Relaxed structures from a DFT study of interstitial H near the interface of pseudomorphic Al0.25Ga0.75N on GaN(0001)

They can include metastable forms and reference structures, such as a clean host or a free molecule. Learned potentials proposed many of the starting structures, and made any amorphous part.

A periodic cell (Al20Ga140HN160, charge +1), relaxed in r2SCAN:
321
Lattice="12.7344 0 0 0 11.0283 0 0 0 25.7721" pbc="T T T"
N -0.001 1.84 0.709
N 3.184 1.843 0.665
N 6.368 1.84 0.709
N 9.551 1.837 0.665
N 1.59 4.599 0.711
N 4.777 4.599 0.71
N 7.957 4.595 0.711
N 11.145 4.595 0.711
N 0.006 7.35 0.665
N 6.361 7.35 0.665
N 9.551 7.356 0.71
N 1.598 10.108 0.71
N 4.769 10.108 0.71
N 7.957 10.106 0.71
N 11.144 10.106 0.71
N 3.184 7.354 0.964
Ga 1.594 0.93 1.343
Ga 4.773 0.93 1.343
Ga 7.966 0.921 1.341
Ga 11.136 0.921 1.341
Ga 3.184 3.672 1.349
Ga 9.551 3.669 1.341
Ga 7.96 6.436 1.342
Ga 11.141 6.436 1.342
Ga 0 9.185 1.348
Ga 6.367 9.185 1.348
Ga 6.373 3.671 1.354
Ga 12.729 3.671 1.355
Ga 1.531 6.405 1.405
Ga 4.836 6.405 1.405
Ga 9.551 9.192 1.354
Ga 3.184 9.255 1.417
N 1.593 0.921 3.295
N 4.774 0.921 3.295
N 7.961 0.92 3.293
N 11.141 0.92 3.293
N 0 3.676 3.302
N 3.184 3.676 3.299
N 6.367 3.676 3.302
N 9.551 3.675 3.294
N 1.58 6.429 3.334
N 4.787 6.429 3.334
N 7.957 6.436 3.294
N 11.145 6.436 3.294
N 0.002 9.188 3.299
N 3.184 9.203 3.342
N 6.365 9.188 3.299
N 9.551 9.191 3.301
Ga 3.184 1.837 3.944
Ga 6.37 1.837 3.939
Ga 9.551 1.839 3.94
Ga 12.732 1.837 3.939
Ga 7.961 4.596 3.938
Ga 11.141 4.596 3.938
Ga 9.551 7.352 3.938
Ga 7.96 10.111 3.938
Ga 11.142 10.111 3.938
Ga 1.59 4.586 3.958
Ga 4.777 4.586 3.958
Ga 3.184 7.352 3.958
Ga 6.377 7.356 3.96
Ga 12.725 7.356 3.96
Ga 1.583 10.117 3.958
Ga 4.784 10.117 3.958
N 0 1.838 5.89
N 3.184 1.838 5.894
N 6.368 1.838 5.89
N 9.551 1.839 5.89
N 1.592 4.592 5.903
N 4.775 4.592 5.903
N 7.959 4.596 5.89
N 11.143 4.596 5.89
N 3.184 7.353 5.903
N 6.37 7.354 5.904
N 9.551 7.352 5.89
N 12.732 7.354 5.904
N 1.589 10.112 5.903
N 4.779 10.112 5.903
N 7.959 10.11 5.89
N 11.143 10.11 5.89
Ga 1.59 0.922 6.537
Ga 4.777 0.922 6.537
Ga 7.96 0.919 6.53
Ga 11.142 0.919 6.53
Ga 3.184 3.674 6.541
Ga 6.37 3.675 6.535
Ga 9.551 3.677 6.529
Ga 12.731 3.675 6.535
Ga 1.59 6.433 6.538
Ga 4.777 6.433 6.538
Ga 7.962 6.433 6.535
Ga 11.14 6.433 6.535
Ga 3.184 9.193 6.538
Ga 6.371 9.193 6.54
Ga 9.551 9.191 6.531
Ga 12.731 9.193 6.54
N 1.592 0.921 8.487
N 4.776 0.921 8.487
N 7.959 0.919 8.482
N 11.143 0.919 8.482
N -0.001 3.676 8.488
N 3.184 3.676 8.489
N 6.368 3.676 8.488
N 9.551 3.677 8.481
N 1.592 6.434 8.488
N 4.776 6.434 8.488
N 7.96 6.433 8.486
N 11.142 6.433 8.486
N -0.001 9.191 8.489
N 3.184 9.191 8.49
N 6.368 9.191 8.489
N 9.551 9.191 8.485
Ga -0.001 1.837 9.123
Ga 3.184 1.839 9.124
Ga 6.368 1.837 9.123
Ga 9.551 1.839 9.117
Ga 1.592 4.596 9.124
Ga 4.775 4.596 9.125
Ga 7.961 4.596 9.123
Ga 11.14 4.596 9.123
Ga -0.001 7.353 9.122
Ga 3.184 7.352 9.125
Ga 6.368 7.353 9.122
Ga 9.551 7.352 9.123
Ga 1.59 10.111 9.125
Ga 4.777 10.111 9.125
Ga 7.959 10.111 9.123
Ga 11.143 10.111 9.123
N 0 1.836 11.077
N 3.184 1.839 11.075
N 6.367 1.836 11.077
N 9.551 1.839 11.068
N 1.594 4.597 11.079
N 4.773 4.597 11.079
N 7.962 4.597 11.076
N 11.14 4.597 11.076
N 0 7.353 11.073
N 3.184 7.35 11.079
N 6.367 7.353 11.073
N 9.551 7.35 11.077
N 1.59 10.111 11.079
N 4.778 10.111 11.079
N 7.957 10.111 11.076
N 11.145 10.111 11.076
Ga 1.593 0.92 11.714
Ga 4.774 0.92 11.714
Ga 7.961 0.921 11.711
Ga 11.14 0.921 11.711
Ga 0 3.677 11.702
Ga 3.184 3.676 11.714
Ga 6.367 3.677 11.702
Ga 9.551 3.674 11.711
Ga 1.59 6.435 11.715
Ga 4.777 6.435 11.715
Ga 7.957 6.435 11.713
Ga 11.144 6.435 11.713
Ga 0 9.189 11.714
Ga 3.184 9.191 11.704
Ga 6.367 9.189 11.714
Ga 9.551 9.191 11.701
N 0 3.677 13.65
N 6.367 3.677 13.65
N 9.551 9.191 13.647
N 1.622 0.937 13.674
N 4.745 0.936 13.674
N 7.991 0.938 13.671
N 11.111 0.938 13.671
N 3.184 3.642 13.676
N 9.551 3.64 13.67
N 1.562 6.452 13.676
N 4.806 6.452 13.676
N 7.928 6.452 13.673
N 11.174 6.452 13.673
N 0 9.155 13.676
N 3.183 9.19 13.653
N 6.367 9.155 13.676
Ga -0.001 1.838 14.282
Al 3.184 1.838 14.269
Ga 6.369 1.838 14.282
Al 9.551 1.839 14.271
Ga 1.591 4.596 14.286
Ga 4.777 4.597 14.286
Ga 7.96 4.595 14.282
Ga 11.142 4.595 14.282
Al 0 7.352 14.274
Ga 3.184 7.353 14.288
Al 6.367 7.352 14.274
Ga 9.551 7.354 14.282
Ga 1.593 10.11 14.286
Ga 4.774 10.109 14.286
Ga 7.96 10.111 14.282
Ga 11.141 10.111 14.282
N 3.184 1.838 16.164
N 9.551 1.839 16.166
N 6.369 1.874 16.24
N 12.733 1.874 16.24
N 1.56 4.58 16.248
N 4.808 4.58 16.248
N 7.93 4.577 16.24
N 11.171 4.577 16.239
N 0.002 7.351 16.172
N 6.366 7.351 16.172
N 9.551 7.39 16.239
N 1.625 10.092 16.248
N 4.743 10.091 16.248
N 7.992 10.093 16.24
N 11.11 10.093 16.24
N 3.184 7.388 16.253
Ga 1.597 0.927 16.835
Ga 4.771 0.927 16.835
Ga 7.966 0.923 16.84
Ga 11.135 0.923 16.84
Ga 3.184 3.667 16.833
Al 6.372 3.675 16.833
Ga 9.551 3.668 16.841
Al 12.73 3.675 16.833
Ga 1.586 6.438 16.845
Ga 4.781 6.438 16.845
Ga 7.957 6.435 16.836
Ga 11.145 6.435 16.836
Al 3.184 9.19 16.844
Ga 6.371 9.186 16.834
Al 9.551 9.191 16.836
Ga 12.73 9.186 16.834
N 6.374 3.674 18.726
N 12.727 3.674 18.726
N 9.551 9.19 18.73
N 1.623 0.944 18.795
N 4.744 0.944 18.795
N 7.994 0.939 18.8
N 11.108 0.938 18.8
N 3.184 3.633 18.793
N 9.551 3.638 18.801
N 7.93 6.45 18.794
N 11.171 6.45 18.794
N 1.561 6.453 18.822
N 4.806 6.454 18.822
N 3.183 9.187 18.752
N 6.373 9.156 18.793
N 12.728 9.156 18.793
Al 3.184 1.835 19.397
Ga 6.372 1.844 19.399
Al 9.551 1.839 19.402
Ga 12.729 1.844 19.399
Ga 1.583 4.574 19.38
Ga 4.784 4.574 19.38
Ga 7.957 4.592 19.4
Ga 11.145 4.592 19.4
Ga 3.184 7.359 19.405
Al 6.383 7.359 19.382
Ga 9.551 7.36 19.398
Al 12.719 7.359 19.382
Ga 1.582 10.117 19.382
Ga 4.785 10.117 19.382
Ga 7.969 10.109 19.4
Ga 11.132 10.109 19.4
N 3.184 1.836 21.291
N 9.551 1.839 21.294
N 1.552 4.548 21.341
N 4.815 4.548 21.341
N 6.395 7.364 21.272
N 12.707 7.364 21.272
N 1.605 10.109 21.34
N 4.763 10.109 21.34
N 6.374 1.875 21.361
N 12.727 1.875 21.361
N 7.927 4.579 21.363
N 11.174 4.579 21.363
N 9.551 7.394 21.36
N 7.995 10.091 21.362
N 11.107 10.091 21.362
N 3.184 7.39 21.453
Ga 1.501 6.388 21.879
Ga 4.867 6.389 21.879
Al 3.184 9.277 21.891
Ga 1.59 0.936 21.965
Ga 4.777 0.936 21.965
Ga 7.97 0.922 21.967
Ga 11.132 0.922 21.967
Ga 3.184 3.661 21.962
Al 6.38 3.665 21.966
Ga 9.551 3.667 21.967
Al 12.722 3.665 21.967
Ga 7.968 6.436 21.968
Ga 11.133 6.436 21.968
Ga 6.375 9.191 21.962
Al 9.551 9.192 21.968
Ga 12.727 9.191 21.962
Ga 3.184 7.352 23.811
N 3.184 9.24 23.803
N 1.627 0.94 23.924
N 4.741 0.94 23.924
N 7.994 0.939 23.925
N 11.108 0.939 23.925
N 3.184 3.64 23.921
N 9.551 3.637 23.925
N 0.002 3.679 23.861
N 6.365 3.679 23.861
N 1.529 6.437 23.872
N 4.838 6.437 23.872
N 7.922 6.455 23.925
N 11.179 6.456 23.925
N 0.004 9.149 23.921
N 6.363 9.15 23.921
N 9.551 9.19 23.862
Al 3.184 1.837 24.54
Ga 6.37 1.843 24.531
Al 9.551 1.839 24.54
Ga 12.731 1.843 24.531
Ga 1.589 4.584 24.533
Ga 4.778 4.584 24.533
Ga 7.957 4.593 24.532
Ga 11.145 4.593 24.532
Al 6.372 7.358 24.54
Ga 9.551 7.359 24.532
Al 12.73 7.358 24.54
Ga 1.586 10.113 24.533
Ga 4.781 10.113 24.533
Ga 7.965 10.109 24.531
Ga 11.136 10.109 24.531
H 3.183 7.361 25.728

A periodic cell (Al20Ga140HN160, charge +1), relaxed in r2SCAN:
321
Lattice="12.7344 0 0 0 11.0283 0 0 0 25.7721" pbc="T T T"
N 3.181 1.838 0.664
N 6.365 1.845 0.709
N 9.55 1.838 0.664
N 12.732 1.839 0.709
N 1.588 4.595 0.71
N 4.774 4.6 0.706
N 7.956 4.6 0.706
N 11.142 4.595 0.71
N 3.187 7.352 0.706
N 9.544 7.352 0.706
N 12.732 7.354 0.664
N 1.595 10.106 0.709
N 4.777 10.108 0.706
N 7.953 10.108 0.706
N 11.135 10.106 0.709
N 6.365 7.353 0.926
Ga 1.594 0.92 1.341
Ga 4.766 0.929 1.34
Ga 7.965 0.929 1.34
Ga 11.136 0.921 1.341
Ga 3.177 3.666 1.34
Ga 9.553 3.666 1.34
Ga 1.579 6.436 1.34
Ga 11.151 6.436 1.34
Ga 12.732 9.186 1.341
Ga 6.365 3.68 1.356
Ga 12.732 3.675 1.352
Ga 4.725 6.406 1.4
Ga 8.005 6.406 1.401
Ga 3.183 9.19 1.356
Ga 6.365 9.246 1.401
Ga 9.547 9.19 1.356
N 1.591 0.92 3.293
N 4.771 0.92 3.293
N 7.959 0.92 3.293
N 11.139 0.92 3.293
N 3.182 3.674 3.293
N 6.365 3.678 3.303
N 9.548 3.674 3.293
N 12.732 3.677 3.3
N 1.588 6.436 3.293
N 4.765 6.428 3.332
N 7.965 6.428 3.332
N 11.142 6.436 3.293
N 3.184 9.19 3.303
N 6.365 9.201 3.332
N 9.546 9.19 3.303
N 12.732 9.188 3.293
Ga 3.18 1.838 3.94
Ga 6.365 1.837 3.938
Ga 9.551 1.838 3.94
Ga 12.732 1.838 3.935
Ga 1.59 4.596 3.936
Ga 11.14 4.596 3.936
Ga 12.732 7.353 3.94
Ga 1.588 10.111 3.937
Ga 11.142 10.111 3.937
Ga 4.771 4.586 3.955
Ga 7.96 4.586 3.955
Ga 3.172 7.355 3.955
Ga 6.365 7.353 3.957
Ga 9.558 7.355 3.955
Ga 4.767 10.117 3.955
Ga 7.964 10.117 3.955
N 3.182 1.839 5.891
N 6.365 1.837 5.89
N 9.549 1.839 5.891
N 12.732 1.838 5.888
N 1.591 4.596 5.888
N 4.773 4.592 5.901
N 7.957 4.592 5.901
N 11.14 4.596 5.888
N 3.179 7.354 5.901
N 6.365 7.353 5.902
N 9.552 7.354 5.901
N 12.732 7.352 5.891
N 1.589 10.11 5.889
N 4.771 10.112 5.901
N 7.96 10.112 5.901
N 11.141 10.11 5.889
Ga 1.589 0.919 6.529
Ga 4.773 0.922 6.535
Ga 7.957 0.922 6.535
Ga 11.142 0.919 6.529
Ga 3.179 3.675 6.534
Ga 6.365 3.673 6.539
Ga 9.552 3.675 6.534
Ga 12.732 3.676 6.528
Ga 1.588 6.432 6.534
Ga 4.771 6.433 6.536
Ga 7.959 6.433 6.536
Ga 11.143 6.432 6.534
Ga 3.179 9.192 6.538
Ga 6.365 9.193 6.536
Ga 9.552 9.192 6.538
Ga 12.732 9.191 6.529
N 1.59 0.919 8.481
N 4.774 0.92 8.486
N 7.956 0.92 8.486
N 11.14 0.919 8.481
N 3.181 3.676 8.485
N 6.365 3.676 8.491
N 9.549 3.676 8.485
N 12.732 3.677 8.483
N 1.589 6.433 8.485
N 4.773 6.433 8.487
N 7.957 6.433 8.487
N 11.141 6.433 8.485
N 3.181 9.191 8.49
N 6.365 9.191 8.487
N 9.549 9.191 8.49
N 12.732 9.191 8.482
Ga 3.181 1.838 9.12
Ga 6.365 1.837 9.126
Ga 9.55 1.838 9.12
Ga 12.732 1.837 9.117
Ga 1.59 4.596 9.121
Ga 4.772 4.596 9.124
Ga 7.959 4.596 9.124
Ga 11.14 4.596 9.121
Ga 3.181 7.351 9.123
Ga 6.365 7.353 9.122
Ga 9.549 7.351 9.123
Ga 12.732 7.353 9.119
Ga 1.588 10.111 9.121
Ga 4.774 10.111 9.124
Ga 7.956 10.111 9.124
Ga 11.142 10.111 9.121
N 3.182 1.839 11.071
N 6.365 1.836 11.081
N 9.549 1.839 11.072
N 12.732 1.836 11.072
N 1.593 4.597 11.076
N 4.771 4.598 11.079
N 7.959 4.598 11.079
N 11.138 4.597 11.076
N 3.182 7.35 11.078
N 6.365 7.353 11.074
N 9.548 7.35 11.078
N 12.732 7.352 11.071
N 1.588 10.111 11.076
N 4.776 10.11 11.079
N 7.954 10.11 11.079
N 11.142 10.111 11.076
Ga 1.591 0.921 11.71
Ga 4.771 0.919 11.713
Ga 7.959 0.919 11.713
Ga 11.14 0.921 11.71
Ga 3.182 3.675 11.712
Ga 6.365 3.678 11.704
Ga 9.548 3.675 11.712
Ga 12.732 3.676 11.698
Ga 1.589 6.435 11.712
Ga 4.775 6.435 11.715
Ga 7.955 6.435 11.715
Ga 11.142 6.435 11.712
Ga 3.182 9.19 11.704
Ga 6.365 9.188 11.715
Ga 9.548 9.19 11.704
Ga 12.732 9.189 11.71
N 12.732 3.676 13.645
N 1.62 0.938 13.67
N 4.742 0.935 13.674
N 7.988 0.935 13.674
N 11.11 0.938 13.67
N 3.183 3.642 13.674
N 9.547 3.642 13.674
N 6.365 3.679 13.654
N 1.56 6.452 13.673
N 4.806 6.453 13.678
N 7.924 6.452 13.678
N 11.17 6.452 13.673
N 3.183 9.19 13.654
N 6.365 9.153 13.678
N 9.547 9.19 13.654
N 12.732 9.155 13.67
Al 3.181 1.838 14.269
Ga 6.365 1.839 14.28
Al 9.55 1.838 14.269
Ga 12.732 1.839 14.281
Ga 1.588 4.595 14.28
Ga 4.773 4.598 14.288
Ga 7.957 4.598 14.288
Ga 11.142 4.595 14.28
Ga 3.183 7.351 14.288
Al 6.365 7.353 14.28
Ga 9.547 7.351 14.288
Al 12.732 7.354 14.268
Ga 1.589 10.111 14.28
Ga 4.775 10.108 14.288
Ga 7.955 10.108 14.288
Ga 11.141 10.11 14.28
N 3.18 1.838 16.163
N 9.55 1.838 16.163
N 6.365 1.875 16.237
N 12.732 1.874 16.239
N 1.556 4.576 16.238
N 11.174 4.577 16.238
N 6.365 7.353 16.182
N 12.732 7.354 16.163
N 1.619 10.093 16.238
N 11.111 10.092 16.238
N 4.803 4.583 16.252
N 7.927 4.583 16.252
N 3.185 7.385 16.252
N 9.545 7.385 16.252
N 4.747 10.09 16.252
N 7.983 10.09 16.252
Ga 1.594 0.923 16.837
Ga 4.767 0.927 16.833
Ga 7.963 0.928 16.833
Ga 11.136 0.923 16.837
Ga 3.176 3.668 16.833
Al 6.365 3.675 16.831
Ga 9.554 3.668 16.833
Al 12.732 3.675 16.835
Ga 1.58 6.434 16.833
Ga 11.15 6.434 16.833
Al 3.177 9.193 16.831
Al 9.553 9.193 16.831
Ga 12.732 9.184 16.837
Ga 4.784 6.44 16.859
Ga 7.946 6.44 16.859
Ga 6.365 9.178 16.859
N 6.365 3.669 18.723
N 12.732 3.676 18.73
N 3.173 9.195 18.723
N 9.556 9.195 18.723
N 1.62 0.938 18.797
N 4.738 0.946 18.793
N 7.992 0.946 18.793
N 11.11 0.938 18.797
N 3.173 3.636 18.792
N 9.556 3.636 18.792
N 1.551 6.449 18.792
N 11.179 6.449 18.792
N 4.814 6.458 18.843
N 7.916 6.457 18.843
N 6.365 9.144 18.843
N 12.732 9.152 18.797
Al 3.175 1.838 19.395
Ga 6.365 1.84 19.397
Al 9.555 1.838 19.395
Ga 12.732 1.846 19.401
Ga 1.58 4.591 19.398
Ga 4.774 4.571 19.377
Ga 7.956 4.571 19.377
Ga 11.15 4.592 19.398
Ga 3.161 7.367 19.377
Ga 9.569 7.367 19.377
Al 12.732 7.353 19.395
Ga 1.588 10.11 19.399
Ga 4.749 10.119 19.377
Ga 7.981 10.12 19.377
Ga 11.142 10.11 19.399
Al 6.365 7.353 19.464
N 3.171 1.836 21.287
N 9.56 1.836 21.287
N 4.797 4.538 21.336
N 7.933 4.538 21.336
N 3.146 7.403 21.336
N 9.584 7.403 21.336
N 12.732 7.357 21.287
N 4.711 10.116 21.336
N 8.019 10.116 21.336
N 6.365 1.87 21.359
N 12.732 1.878 21.361
N 1.554 4.579 21.361
N 11.175 4.579 21.361
N 1.617 10.092 21.36
N 11.113 10.092 21.36
N 6.365 7.352 21.469
Ga 4.654 6.364 21.88
Ga 8.076 6.364 21.88
Ga 6.365 9.329 21.88
Ga 1.589 0.921 21.968
Ga 4.753 0.944 21.967
Ga 7.977 0.944 21.967
Ga 11.141 0.921 21.968
Ga 3.162 3.652 21.968
Al 6.365 3.665 21.962
Ga 9.568 3.652 21.968
Al 12.732 3.675 21.968
Ga 1.561 6.436 21.968
Ga 11.169 6.436 21.968
Al 3.169 9.198 21.962
Al 9.561 9.198 21.962
Ga 12.732 9.185 21.967
Al 6.365 7.353 23.645
N 1.625 0.939 23.924
N 4.738 0.938 23.923
N 7.992 0.939 23.923
N 11.105 0.939 23.924
N 3.183 3.637 23.923
N 9.547 3.637 23.924
N 6.365 3.68 23.854
N 12.732 3.677 23.861
N 4.775 6.435 23.855
N 7.955 6.434 23.855
N 1.556 6.456 23.924
N 11.174 6.456 23.924
N 3.185 9.189 23.855
N 6.365 9.189 23.855
N 9.545 9.189 23.855
N 12.732 9.15 23.924
Al 3.179 1.838 24.54
Ga 6.365 1.842 24.53
Al 9.551 1.838 24.54
Ga 12.732 1.843 24.531
Ga 1.585 4.593 24.532
Ga 4.78 4.592 24.529
Ga 7.95 4.592 24.529
Ga 11.145 4.593 24.532
Ga 3.182 7.361 24.529
Ga 9.548 7.361 24.529
Al 12.732 7.354 24.541
Ga 1.592 10.108 24.531
Ga 4.766 10.105 24.529
Ga 7.964 10.105 24.529
Ga 11.138 10.108 24.531
H 6.365 7.353 25.689

A periodic cell (Al20Ga140HN160, charge +1), relaxed in r2SCAN:
321
Lattice="12.7344 0 0 0 11.0283 0 0 0 25.7721" pbc="T T T"
N 3.183 1.841 0.663
N 6.37 1.842 0.71
N 9.55 1.841 0.664
N 12.731 1.842 0.71
N 1.586 4.592 0.709
N 4.78 4.592 0.709
N 7.957 4.598 0.711
N 11.143 4.598 0.711
N 3.183 7.332 0.702
N 0 7.355 0.668
N 6.366 7.355 0.668
N 9.55 7.358 0.71
N 1.59 10.114 0.702
N 4.776 10.114 0.702
N 7.961 10.11 0.709
N 11.14 10.11 0.709
Ga 1.595 0.933 1.347
Ga 4.771 0.933 1.347
Ga 7.967 0.923 1.343
Ga 11.133 0.923 1.343
Ga 3.183 3.669 1.347
Ga 9.55 3.671 1.343
Ga 7.959 6.438 1.344
Ga 11.141 6.438 1.344
Ga 3.183 9.204 1.348
Ga 6.372 9.188 1.345
Ga 12.728 9.188 1.345
Ga 6.377 3.674 1.361
Ga 12.724 3.674 1.361
Ga 1.557 6.426 1.367
Ga 4.809 6.426 1.367
Ga 9.55 9.192 1.355
N 1.593 0.921 3.294
N 4.772 0.921 3.294
N 7.96 0.921 3.294
N 11.14 0.921 3.294
N -0.001 3.677 3.304
N 3.183 3.676 3.294
N 6.367 3.677 3.304
N 9.55 3.676 3.294
N 1.588 6.434 3.301
N 4.778 6.434 3.301
N 7.956 6.436 3.294
N 11.144 6.436 3.294
N 0 9.189 3.293
N 3.183 9.185 3.285
N 6.366 9.189 3.293
N 9.55 9.192 3.301
Ga 3.183 1.839 3.944
Ga 6.369 1.837 3.94
Ga 9.55 1.84 3.942
Ga 12.732 1.837 3.94
Ga 1.591 4.592 3.945
Ga 4.775 4.592 3.945
Ga 7.961 4.597 3.94
Ga 11.139 4.597 3.94
Ga 3.183 7.351 3.942
Ga 6.372 7.356 3.946
Ga 9.55 7.353 3.939
Ga 12.729 7.356 3.946
Ga 1.59 10.11 3.936
Ga 4.777 10.11 3.936
Ga 7.959 10.112 3.938
Ga 11.142 10.112 3.938
N 0 1.838 5.889
N 3.183 1.839 5.891
N 6.366 1.838 5.889
N 9.55 1.839 5.89
N 1.592 4.596 5.891
N 4.774 4.596 5.891
N 7.959 4.597 5.889
N 11.142 4.597 5.889
N 0 7.354 5.892
N 3.183 7.354 5.888
N 6.367 7.354 5.892
N 9.55 7.353 5.889
N 1.593 10.11 5.885
N 4.774 10.11 5.885
N 7.958 10.111 5.888
N 11.143 10.111 5.888
Ga 1.591 0.919 6.53
Ga 4.775 0.919 6.53
Ga 7.959 0.92 6.531
Ga 11.142 0.92 6.531
Ga 3.183 3.677 6.534
Ga 6.367 3.677 6.532
Ga 9.55 3.678 6.531
Ga 12.733 3.677 6.532
Ga 1.591 6.434 6.532
Ga 4.775 6.434 6.532
Ga 7.96 6.434 6.532
Ga 11.141 6.434 6.532
Ga 0 9.193 6.531
Ga 3.183 9.192 6.532
Ga 6.366 9.193 6.531
Ga 9.55 9.191 6.53
N 1.591 0.92 8.48
N 4.775 0.92 8.48
N 7.958 0.92 8.481
N 11.142 0.92 8.481
N -0.001 3.677 8.484
N 3.183 3.677 8.483
N 6.366 3.677 8.484
N 9.55 3.678 8.482
N 1.592 6.435 8.482
N 4.774 6.435 8.482
N 7.958 6.435 8.482
N 11.142 6.435 8.482
N 0 9.192 8.481
N 3.183 9.191 8.483
N 6.366 9.192 8.481
N 9.55 9.192 8.483
Ga 0 1.838 9.121
Ga 3.183 1.839 9.119
Ga 6.367 1.838 9.121
Ga 9.55 1.839 9.119
Ga 1.592 4.597 9.122
Ga 4.774 4.597 9.122
Ga 7.96 4.597 9.122
Ga 11.141 4.597 9.122
Ga 0 7.354 9.119
Ga 3.183 7.352 9.123
Ga 6.367 7.354 9.119
Ga 9.55 7.353 9.122
Ga 1.59 10.111 9.122
Ga 4.776 10.111 9.122
Ga 7.957 10.111 9.121
Ga 11.143 10.111 9.121
N 0 1.837 11.075
N 3.183 1.84 11.07
N 6.366 1.837 11.075
N 9.55 1.84 11.07
N 1.594 4.598 11.076
N 4.772 4.598 11.076
N 7.961 4.598 11.075
N 11.14 4.598 11.075
N 0 7.354 11.07
N 3.183 7.351 11.076
N 6.366 7.354 11.07
N 9.55 7.351 11.075
N 1.589 10.112 11.075
N 4.777 10.112 11.075
N 7.956 10.112 11.075
N 11.145 10.112 11.075
Ga 1.593 0.921 11.714
Ga 4.773 0.921 11.714
Ga 7.96 0.922 11.713
Ga 11.14 0.921 11.713
Ga -0.001 3.678 11.702
Ga 3.183 3.676 11.714
Ga 6.367 3.678 11.702
Ga 9.55 3.676 11.713
Ga 1.59 6.436 11.714
Ga 4.776 6.436 11.714
Ga 7.957 6.436 11.713
Ga 11.144 6.436 11.713
Ga 0 9.19 11.714
Ga 3.183 9.192 11.704
Ga 6.366 9.19 11.714
Ga 9.55 9.192 11.702
N -0.001 3.678 13.65
N 6.366 3.678 13.65
N 9.55 9.192 13.649
N 1.622 0.938 13.674
N 4.744 0.938 13.674
N 7.989 0.939 13.673
N 11.111 0.939 13.673
N 3.183 3.642 13.674
N 9.55 3.643 13.672
N 1.561 6.453 13.675
N 4.805 6.454 13.675
N 7.927 6.453 13.673
N 11.173 6.454 13.673
N 0 9.156 13.674
N 3.183 9.192 13.652
N 6.366 9.156 13.674
Ga -0.001 1.84 14.286
Al 3.183 1.84 14.274
Ga 6.367 1.84 14.286
Al 9.55 1.84 14.273
Ga 1.591 4.597 14.287
Ga 4.775 4.597 14.287
Ga 7.958 4.597 14.285
Ga 11.142 4.597 14.285
Al 0 7.354 14.276
Ga 3.183 7.355 14.289
Al 6.366 7.354 14.276
Ga 9.55 7.355 14.286
Ga 1.592 10.111 14.288
Ga 4.774 10.111 14.288
Ga 7.959 10.111 14.286
Ga 11.142 10.111 14.286
N 3.183 1.84 16.171
N 9.55 1.84 16.168
N 0 1.876 16.245
N 6.367 1.876 16.245
N 1.56 4.58 16.247
N 4.806 4.581 16.247
N 7.928 4.58 16.244
N 11.173 4.58 16.244
N 0 7.355 16.172
N 3.183 7.391 16.25
N 6.366 7.355 16.172
N 9.55 7.39 16.245
N 1.623 10.093 16.248
N 4.743 10.093 16.248
N 7.989 10.093 16.245
N 11.111 10.093 16.245
Ga 1.597 0.925 16.843
Ga 4.769 0.925 16.843
Ga 7.965 0.924 16.842
Ga 11.135 0.924 16.842
Ga 3.183 3.671 16.841
Al 6.368 3.679 16.838
Ga 9.55 3.671 16.841
Al 12.732 3.679 16.838
Ga 1.585 6.439 16.846
Ga 4.781 6.439 16.846
Ga 7.953 6.439 16.843
Ga 11.148 6.439 16.843
Ga -0.001 9.186 16.845
Al 3.183 9.193 16.845
Ga 6.367 9.186 16.845
Al 9.55 9.192 16.84
N 6.368 3.679 18.733
N 12.732 3.679 18.733
N 3.183 9.193 18.745
N 9.55 9.192 18.735
N 1.623 0.941 18.806
N 4.742 0.94 18.806
N 7.993 0.94 18.802
N 11.107 0.94 18.802
N 3.183 3.639 18.803
N 9.55 3.641 18.802
N 1.559 6.455 18.812
N 4.807 6.455 18.812
N 7.925 6.456 18.804
N 11.175 6.456 18.804
N 0 9.155 18.808
N 6.366 9.155 18.808
Al 3.183 1.841 19.399
Ga 6.371 1.847 19.397
Al 9.55 1.841 19.401
Ga 12.73 1.847 19.397
Ga 1.584 4.589 19.397
Ga 4.782 4.589 19.397
Ga 7.955 4.596 19.4
Ga 11.145 4.596 19.4
Ga 3.183 7.36 19.404
Al 6.369 7.356 19.403
Ga 9.55 7.362 19.402
Al 12.731 7.356 19.403
Ga 1.594 10.111 19.404
Ga 4.772 10.111 19.404
Ga 7.966 10.11 19.401
Ga 11.135 10.109 19.401
N 3.183 1.843 21.294
N 9.55 1.842 21.294
N 0 7.356 21.3
N 6.367 7.356 21.3
N 6.373 1.879 21.358
N 12.728 1.879 21.358
N 1.556 4.572 21.363
N 4.81 4.572 21.363
N 7.929 4.582 21.362
N 11.172 4.582 21.362
N 3.183 7.39 21.388
N 9.55 7.394 21.364
N 1.627 10.096 21.376
N 4.739 10.096 21.375
N 7.991 10.092 21.364
N 11.109 10.092 21.364
Ga 1.576 6.428 21.941
Ga 4.79 6.428 21.941
Al 3.183 9.192 21.944
Ga 1.592 0.939 21.954
Ga 4.774 0.939 21.954
Ga 7.968 0.925 21.962
Ga 11.132 0.924 21.962
Ga 3.183 3.671 21.959
Al 6.377 3.676 21.955
Ga 9.55 3.672 21.963
Al 12.723 3.676 21.955
Ga 7.957 6.439 21.965
Ga 11.144 6.439 21.965
Ga 6.37 9.188 21.962
Al 9.55 9.192 21.964
Ga 12.73 9.188 21.962
N 8 0.937 23.923
N 11.1 0.937 23.923
N 1.607 0.996 23.916
N 4.759 0.996 23.916
N 3.183 3.647 23.925
N 9.55 3.64 23.924
N 6.397 3.673 23.851
N 12.703 3.673 23.851
N 1.523 6.409 23.914
N 4.843 6.409 23.914
N 7.922 6.462 23.926
N 11.178 6.462 23.926
N 0 9.157 23.925
N 6.366 9.158 23.925
N 9.55 9.19 23.859
N 3.183 9.397 23.858
Al 9.55 1.843 24.538
Al 3.183 1.852 24.54
Ga 6.398 1.857 24.532
Ga 12.703 1.857 24.532
Ga 1.543 4.523 24.534
Ga 4.822 4.524 24.534
Ga 7.968 4.605 24.532
Ga 11.132 4.605 24.532
Al 6.377 7.362 24.548
Ga 9.55 7.362 24.531
Al 12.723 7.362 24.548
Ga 7.977 10.11 24.531
Ga 11.124 10.11 24.531
Ga 1.507 10.211 24.536
Ga 4.859 10.211 24.536
Ga 3.183 6.891 24.622
H 3.184 8.744 24.636
